Tetragonal KSn2PCl6 from first principles

KSn2PCl6 was derived from RbZr2PCl6 (P4/mmm; itself a randomly generated crystal) by replacing Zr by Sn, then replacing Rb by K.

VASP relaxed the cell in PBEsol, with PBE PAW potentials (P, Cl, K_sv, Sn_d), a 450 eV cutoff, Gaussian smearing of 0.1 eV. A copy was also relaxed with the machine-learned potential PET-OMAD-S.

Computing times, on virtual CPUs of a shared server
Method | k-points | One run
PBEsol (VASP) | 7×7×3 | 3.2 min on 1 CPU
PET-OMAD-S | n/a | under 1 s on 1 CPU
One run is the wall time to compute the 10-atom cell from scratch, at fixed geometry with those k-points, plus any analysis of its bands, orbitals and charges, which differs between methods.

The density of states is a broadened average over interpolated bands, and can be 20% or more from the value at the Fermi level itself. The formation energy's elemental references include orthorhombic P. The k-mesh alone can make changes of about 3% in the density of states, so its trend here is hardly resolved.

The crystal is tetragonal (P4/mmm). Its primitive cell in extended XYZ format, in Å:
10
Lattice="0 0 5.2657 -5.2657 0 0 0 -10.7641 0" pbc="T T T"
P -2.633 0 2.633
Cl 0 -7.739 2.633
Cl 0 0 0
Cl -2.633 -7.739 0
Cl 0 -3.025 2.633
Cl 0 -5.382 0
Cl -2.633 -3.025 0
K -2.633 -5.382 2.633
Sn 0 -8.092 0
Sn 0 -2.672 0

Method | Formation energy (eV/atom) | Volume per atom (Å³) | Bulk modulus (GPa) | Density of states at E_F (states/eV per atom)
PBEsol | −0.590 | 29.85 | n/a | 1.37
PET-OMAD-S | −0.581 | 29.69 | 25 | n/a

It has no band gap in PBEsol, and the states at the Fermi level are mainly P p. Local-orbital PBE in the program CP2K disagrees on the volume per atom, giving 32.75 Å³.

At 0 K, PET-OMAD-S finds it unstable, with imaginary vibration at the zone centre (down to 49i cm⁻¹).